Relaxed structures: Pm-3n V3Si(110) on I4/mmm Gd2BiO2(001)

3 cells of V3Si(110) on 6 of Gd2BiO2(001), with [1-11] along [010]; the film is strained by +1.7% and −4.1% in the plane and +1.2% along its normal. The learned potential PET-MAD placed the film on the substrate, for up to three pairs of terminations. DFT then relaxed up to 6 Å on each side of the interface, with the rest of the substrate held and the rest of the film rigid, and the same atoms of each slab alone.

The interface (12 Bi, 24 Gd, 24 O, 24 Si and 72 V atoms), relaxed in r2SCAN+rVV10:
156
Lattice="7.7642 0 0 0 11.6463 0 0 0 38.4" pbc="T T F"
Gd 1.939 1.944 7.042
Gd 5.821 1.944 7.042
Gd 1.939 5.826 7.042
Gd 5.821 5.826 7.042
Gd 1.939 9.709 7.042
Gd 5.821 9.709 7.042
O 1.94 0.002 7.996
O 5.822 0.002 7.996
O 3.88 1.944 7.993
O 7.762 1.944 7.993
O 1.94 3.884 7.996
O 5.822 3.884 7.996
O 3.88 5.827 7.993
O 7.762 5.827 7.993
O 1.94 7.766 7.996
O 5.822 7.766 7.996
O 3.88 9.709 7.993
O 7.762 9.709 7.993
Gd 3.878 0.002 9.216
Gd 7.761 0.002 9.216
Gd 3.878 3.884 9.216
Gd 7.761 3.884 9.216
Gd 3.878 7.766 9.216
Gd 7.761 7.766 9.216
Bi 1.941 1.941 11.266
Bi 5.823 1.941 11.266
Bi 1.941 5.823 11.266
Bi 5.823 5.823 11.266
Bi 1.941 9.705 11.266
Bi 5.823 9.705 11.266
Gd 0 3.887 13.322
Gd 3.882 3.887 13.337
Gd 0.021 7.782 13.32
Gd 3.89 7.784 13.333
Gd 3.875 11.638 13.333
Gd 7.744 11.639 13.32
O 3.867 1.944 14.53
O 7.744 1.943 14.512
O 1.936 3.888 14.511
O 5.828 3.888 14.511
O 0.021 5.832 14.511
O 3.898 5.831 14.53
O 1.959 7.786 14.514
O 5.843 7.786 14.482
O 0.001 9.711 14.516
O 1.922 11.636 14.482
O 5.806 11.636 14.514
O 3.883 9.711 14.551
Gd 1.91 1.921 15.559
Gd 5.808 1.931 15.578
Gd 1.956 5.845 15.577
Gd 5.854 5.855 15.558
Gd 1.931 9.722 15.6
Gd 5.835 9.7 15.599
Bi 3.293 0.045 17.927
Bi 4.473 7.737 17.927
Bi 0.511 7.829 17.922
Bi 7.256 11.599 17.921
Bi 2.003 3.842 18.081
Bi 5.763 3.939 18.082
V 0.108 2.278 19.243
V 7.658 5.505 19.243
V 2.458 9.374 19.214
V 5.308 10.056 19.214
V 5.108 1.576 19.252
V 2.659 6.206 19.251
V 1.316 0.024 20.149
V 2.599 1.926 20.123
V 5.166 5.858 20.122
V 6.45 7.763 20.148
V 0 9.715 20.108
V 3.883 3.893 20.217
V 6.452 0.494 20.766
V 6.509 3.405 20.81
V 1.257 4.382 20.809
V 1.313 7.293 20.767
V 3.846 8.27 20.765
V 3.92 11.163 20.766
Si 4.558 1.933 21.713
Si 0.639 1.954 21.716
Si 7.126 5.831 21.717
Si 3.207 5.852 21.713
Si 1.959 9.718 21.698
Si 5.806 9.713 21.698
V 2.584 0.477 22.522
V 2.605 3.419 22.527
V 5.159 4.367 22.527
V 5.181 7.308 22.521
V 7.756 8.247 22.521
V 0.009 11.184 22.521
V 5.179 0.003 23.289
V 0.001 3.893 23.295
V 2.587 7.783 23.289
V 6.472 1.95 23.37
V 1.293 5.837 23.37
V 3.882 9.716 23.355
V 1.295 1.496 24.195
V 3.883 2.405 24.2
V 3.884 5.382 24.199
V 6.472 6.291 24.197
V 6.471 9.261 24.187
V 1.296 10.173 24.189
Si 3.237 0.012 25.015
Si 7.118 0.011 25.015
Si 1.942 3.894 25.015
Si 5.825 3.894 25.015
Si 0.649 7.776 25.015
Si 4.53 7.776 25.015
V 5.177 1.489 25.861
V 0.001 2.416 25.856
V 0.001 5.371 25.861
V 2.589 6.298 25.856
V 2.589 9.253 25.861
V 5.177 10.18 25.856
V 1.294 0.013 26.699
V 2.586 1.954 26.656
V 3.883 3.895 26.699
V 5.174 5.836 26.656
V 6.471 7.777 26.699
V 7.762 9.718 26.656
V 6.47 0.478 27.503
V 6.468 3.427 27.504
V 1.294 4.361 27.503
V 1.292 7.309 27.504
V 3.882 8.243 27.503
V 3.88 11.191 27.504
Si 4.537 1.947 28.342
Si 0.635 1.959 28.34
Si 3.224 5.841 28.34
Si 7.126 5.829 28.342
Si 1.949 9.711 28.342
Si 5.812 9.723 28.34
V 2.522 0.531 29.148
V 2.652 3.374 29.148
V 5.11 4.413 29.148
V 5.24 7.256 29.148
V 7.698 8.296 29.148
V 0.064 11.139 29.148
V 5.175 0.013 29.916
V 7.763 3.895 29.916
V 2.587 7.777 29.916
V 6.469 1.956 30.002
V 1.293 5.838 30.002
V 3.881 9.72 30.002
V 1.213 1.524 30.903
V 3.962 2.387 30.904
V 3.802 5.406 30.903
V 6.55 6.269 30.904
V 6.389 9.289 30.903
V 1.374 10.151 30.904
Si 3.213 0.067 31.464
Si 1.965 3.843 31.464
Si 5.801 3.949 31.464
Si 4.553 7.725 31.464
Si 0.625 7.832 31.464
Si 7.142 11.607 31.464

The strained slab of Pm-3n V3Si(110) alone (24 Si and 72 V atoms), relaxed in r2SCAN+rVV10:
96
Lattice="7.7642 0 0 0 11.6463 0 0 0 25.6" pbc="T T F"
V 5.01 1.569 6.72
V 0.168 2.338 6.719
V 7.598 5.452 6.719
V 2.756 6.221 6.719
V 2.422 9.335 6.719
V 5.344 10.102 6.719
V 1.295 0.013 7.548
V 2.589 1.954 7.511
V 3.883 3.895 7.548
V 5.177 5.836 7.511
V 6.471 7.777 7.548
V 0.001 9.718 7.511
V 6.43 0.521 8.103
V 6.512 3.388 8.103
V 1.254 4.402 8.103
V 1.336 7.27 8.102
V 3.842 8.285 8.103
V 3.924 11.152 8.102
Si 0.636 1.956 9.133
Si 4.542 1.952 9.133
Si 3.224 5.838 9.133
Si 7.13 5.834 9.133
Si 1.954 9.716 9.133
Si 5.812 9.72 9.133
V 2.576 0.487 9.939
V 2.602 3.421 9.938
V 5.164 4.369 9.938
V 5.19 7.303 9.938
V 7.752 8.251 9.938
V 0.014 11.185 9.938
V 5.177 0.013 10.695
V 0.001 3.895 10.695
V 2.589 7.777 10.695
V 6.471 1.954 10.781
V 1.295 5.836 10.781
V 3.883 9.718 10.781
V 1.294 1.492 11.585
V 3.885 2.415 11.587
V 3.882 5.374 11.585
V 6.473 6.297 11.587
V 6.47 9.256 11.585
V 1.297 10.18 11.587
Si 3.237 0.013 12.419
Si 7.118 0.013 12.42
Si 1.942 3.895 12.42
Si 5.825 3.895 12.419
Si 0.649 7.777 12.419
Si 4.53 7.777 12.42
V 5.177 1.49 13.266
V 0.001 2.417 13.261
V 0.001 5.372 13.266
V 2.589 6.299 13.261
V 2.589 9.254 13.266
V 5.177 10.181 13.261
V 1.294 0.014 14.104
V 2.586 1.955 14.06
V 3.883 3.896 14.104
V 5.174 5.837 14.06
V 6.471 7.779 14.104
V 7.763 9.719 14.06
V 6.47 0.48 14.908
V 6.468 3.428 14.909
V 1.294 4.362 14.908
V 1.292 7.31 14.909
V 3.882 8.244 14.908
V 3.88 11.193 14.909
Si 4.538 1.949 15.747
Si 0.636 1.961 15.745
Si 3.224 5.843 15.745
Si 7.126 5.831 15.747
Si 1.95 9.713 15.747
Si 5.812 9.725 15.745
V 2.522 0.533 16.553
V 2.652 3.376 16.552
V 5.11 4.415 16.553
V 5.24 7.258 16.552
V 7.698 8.297 16.553
V 0.064 11.14 16.552
V 5.175 0.014 17.321
V 7.763 3.896 17.321
V 2.587 7.778 17.321
V 6.469 1.957 17.407
V 1.293 5.839 17.407
V 3.881 9.721 17.407
V 1.214 1.526 18.308
V 3.963 2.389 18.309
V 3.802 5.408 18.308
V 6.551 6.271 18.309
V 6.39 9.29 18.308
V 1.374 10.153 18.309
Si 3.213 0.069 18.869
Si 1.966 3.845 18.869
Si 5.801 3.951 18.869
Si 4.553 7.727 18.869
Si 0.625 7.833 18.869
Si 7.142 11.609 18.869

The interface (12 Bi, 24 Gd, 24 O, 24 Si and 72 V atoms), relaxed in r2SCAN+rVV10:
156
Lattice="7.7642 0 0 0 11.6463 0 0 0 40.32" pbc="T T F"
Bi 3.873 0 7.324
Bi 7.755 0 7.324
Bi 3.873 3.882 7.324
Bi 7.755 3.882 7.324
Bi 3.873 7.764 7.324
Bi 7.755 7.764 7.324
Gd 1.93 1.942 9.788
Gd 5.812 1.942 9.788
Gd 1.93 5.824 9.788
Gd 5.812 5.824 9.788
Gd 1.93 9.706 9.788
Gd 5.812 9.706 9.788
O 1.932 0.001 10.892
O 5.814 0.001 10.892
O 3.873 1.942 10.892
O 7.755 1.942 10.892
O 1.932 3.883 10.892
O 5.814 3.883 10.892
O 3.873 5.825 10.892
O 7.755 5.825 10.892
O 1.932 7.765 10.892
O 5.814 7.765 10.892
O 3.873 9.707 10.892
O 7.755 9.707 10.892
Gd 3.871 0.003 11.971
Gd 7.753 0.003 11.971
Gd 3.871 3.885 11.971
Gd 7.753 3.885 11.971
Gd 3.871 7.767 11.971
Gd 7.753 7.767 11.971
Bi 1.941 1.941 14.171
Bi 5.823 1.941 14.171
Bi 1.941 5.823 14.171
Bi 5.823 5.823 14.171
Bi 1.941 9.705 14.171
Bi 5.823 9.705 14.171
Gd 3.882 0.005 16.387
Gd 7.763 0.004 16.383
Gd 3.898 3.89 16.371
Gd 7.752 3.892 16.365
Gd 0.012 7.766 16.365
Gd 3.864 7.768 16.37
O 5.821 0.02 17.533
O 3.898 1.949 17.532
O 7.74 1.949 17.52
O 1.944 3.907 17.474
O 5.832 3.894 17.539
O 0 5.829 17.523
O 3.879 5.829 17.513
O 1.932 7.765 17.538
O 5.819 7.754 17.469
O 0.024 9.708 17.52
O 3.867 9.708 17.532
O 1.942 11.635 17.53
Gd 1.924 1.964 18.557
Gd 1.937 5.825 18.614
Gd 5.822 5.838 18.608
Gd 5.841 9.691 18.561
Gd 5.812 1.969 18.672
Gd 1.954 9.687 18.673
Si 0.765 3.81 20.885
Si 4.516 3.966 20.896
Si 3.372 7.696 20.88
Si 7.12 7.854 20.871
Si 1.948 0.082 20.989
Si 5.936 11.582 20.991
V 7.734 1.537 21.549
V 0.147 10.129 21.549
V 2.762 2.357 21.608
V 2.56 5.408 21.61
V 5.329 6.256 21.615
V 5.124 9.305 21.615
V 5.235 1.961 22.404
V 6.532 3.888 22.445
V 0.061 5.833 22.352
V 1.355 7.776 22.435
V 2.651 9.701 22.398
V 3.942 0.008 22.517
V 1.287 0.515 23.294
V 1.413 3.389 23.261
V 3.886 4.389 23.267
V 3.999 7.276 23.262
V 6.475 8.274 23.257
V 6.598 11.15 23.294
Si 3.301 1.939 24.113
Si 7.163 1.969 24.096
Si 5.899 5.812 24.101
Si 1.986 5.854 24.099
Si 0.723 9.695 24.094
Si 4.584 9.725 24.113
V 5.228 0.484 24.931
V 5.247 3.423 24.922
V 0.056 4.362 24.916
V 0.066 7.303 24.914
V 2.639 8.241 24.92
V 2.657 11.18 24.93
V 0.061 0.009 25.703
V 2.648 3.895 25.704
V 5.238 7.77 25.704
V 1.351 1.952 25.773
V 3.943 5.833 25.769
V 6.535 9.712 25.772
V 3.944 1.481 26.589
V 6.53 2.417 26.591
V 6.532 5.363 26.589
V 1.354 6.3 26.591
V 1.356 9.245 26.589
V 3.942 10.182 26.591
Si 2.001 0.009 27.435
Si 5.885 0.009 27.435
Si 0.709 3.892 27.435
Si 4.589 3.892 27.435
Si 3.297 7.774 27.435
Si 7.177 7.774 27.435
V 0.066 1.482 28.246
V 2.645 2.42 28.243
V 2.654 5.364 28.246
V 5.233 6.302 28.243
V 5.242 9.246 28.246
V 0.057 10.184 28.243
V 5.236 1.952 29.048
V 0.06 5.834 29.048
V 2.648 9.716 29.048
V 3.943 0.011 29.097
V 6.531 3.893 29.097
V 1.355 7.776 29.097
V 1.367 0.466 29.925
V 1.341 3.434 29.925
V 3.955 4.348 29.925
V 3.929 7.316 29.925
V 6.543 8.23 29.925
V 6.517 11.198 29.925
Si 7.176 1.948 30.694
Si 3.295 1.953 30.693
Si 2 5.83 30.694
Si 5.883 5.835 30.693
Si 0.707 9.717 30.693
Si 4.588 9.713 30.694
V 5.186 0.534 31.675
V 5.287 3.366 31.678
V 0.01 4.416 31.675
V 0.11 7.248 31.678
V 2.598 8.298 31.675
V 2.698 11.13 31.678
V 0.062 0.013 32.295
V 1.352 1.946 32.297
V 2.65 3.895 32.295
V 3.94 5.828 32.297
V 5.238 7.777 32.295
V 6.529 9.71 32.297
V 3.834 1.535 33.117
V 6.643 2.361 33.122
V 6.422 5.417 33.117
V 1.467 6.243 33.122
V 1.246 9.299 33.117
V 4.055 10.125 33.122

The strained slab of Pm-3n V3Si(110) alone (24 Si and 72 V atoms), relaxed in r2SCAN+rVV10:
96
Lattice="7.7642 0 0 0 11.6463 0 0 0 25.6" pbc="T T F"
Si 1.942 0.093 6.696
Si 0.769 3.807 6.696
Si 4.53 3.976 6.695
Si 3.357 7.689 6.696
Si 7.119 7.858 6.695
Si 5.945 11.571 6.696
V 7.738 1.526 7.291
V 2.737 2.375 7.291
V 2.562 5.408 7.291
V 5.326 6.257 7.291
V 5.15 9.29 7.291
V 0.149 10.139 7.291
V 5.237 1.95 8.104
V 0.061 5.832 8.104
V 2.649 9.714 8.104
V 3.943 0.008 8.197
V 6.532 3.891 8.197
V 1.356 7.773 8.197
V 1.287 0.521 9.034
V 1.423 3.379 9.034
V 3.875 4.403 9.034
V 4.012 7.261 9.035
V 6.463 8.285 9.034
V 6.599 11.143 9.034
Si 3.31 1.936 9.845
Si 7.165 1.964 9.846
Si 1.988 5.846 9.846
Si 5.898 5.818 9.845
Si 0.722 9.7 9.845
Si 4.577 9.728 9.846
V 5.23 0.472 10.669
V 5.245 3.428 10.669
V 0.054 4.354 10.669
V 0.069 7.31 10.669
V 2.642 8.236 10.669
V 2.657 11.192 10.669
V 0.061 0.009 11.462
V 1.356 1.95 11.526
V 2.65 3.891 11.462
V 3.943 5.832 11.526
V 5.238 7.773 11.462
V 6.532 9.714 11.526
V 3.945 1.48 12.337
V 6.53 2.417 12.339
V 6.532 5.362 12.337
V 1.354 6.299 12.339
V 1.356 9.244 12.337
V 3.942 10.181 12.339
Si 2.002 0.009 13.183
Si 5.885 0.009 13.182
Si 0.709 3.891 13.182
Si 4.59 3.891 13.183
Si 3.297 7.773 13.182
Si 7.178 7.773 13.183
V 0.066 1.481 13.994
V 2.646 2.419 13.991
V 2.654 5.363 13.994
V 5.234 6.301 13.991
V 5.242 9.245 13.994
V 0.058 10.183 13.991
V 3.943 0.011 14.845
V 5.236 1.951 14.796
V 6.531 3.893 14.845
V 0.06 5.833 14.796
V 1.355 7.775 14.845
V 2.648 9.715 14.796
V 1.367 0.466 15.673
V 1.342 3.433 15.673
V 3.955 4.348 15.673
V 3.93 7.315 15.673
V 6.543 8.23 15.673
V 6.518 11.197 15.673
Si 7.177 1.948 16.442
Si 3.295 1.953 16.441
Si 2 5.83 16.442
Si 5.883 5.835 16.441
Si 0.707 9.717 16.441
Si 4.589 9.712 16.442
V 5.186 0.533 17.423
V 5.287 3.365 17.426
V 0.01 4.415 17.423
V 0.111 7.247 17.426
V 2.598 8.297 17.423
V 2.699 11.129 17.426
V 0.063 0.012 18.043
V 1.353 1.946 18.045
V 2.651 3.894 18.043
V 3.941 5.828 18.045
V 5.239 7.776 18.043
V 6.529 9.71 18.045
V 3.834 1.534 18.864
V 6.643 2.36 18.87
V 6.423 5.416 18.864
V 1.467 6.242 18.87
V 1.246 9.298 18.864
V 4.055 10.124 18.87
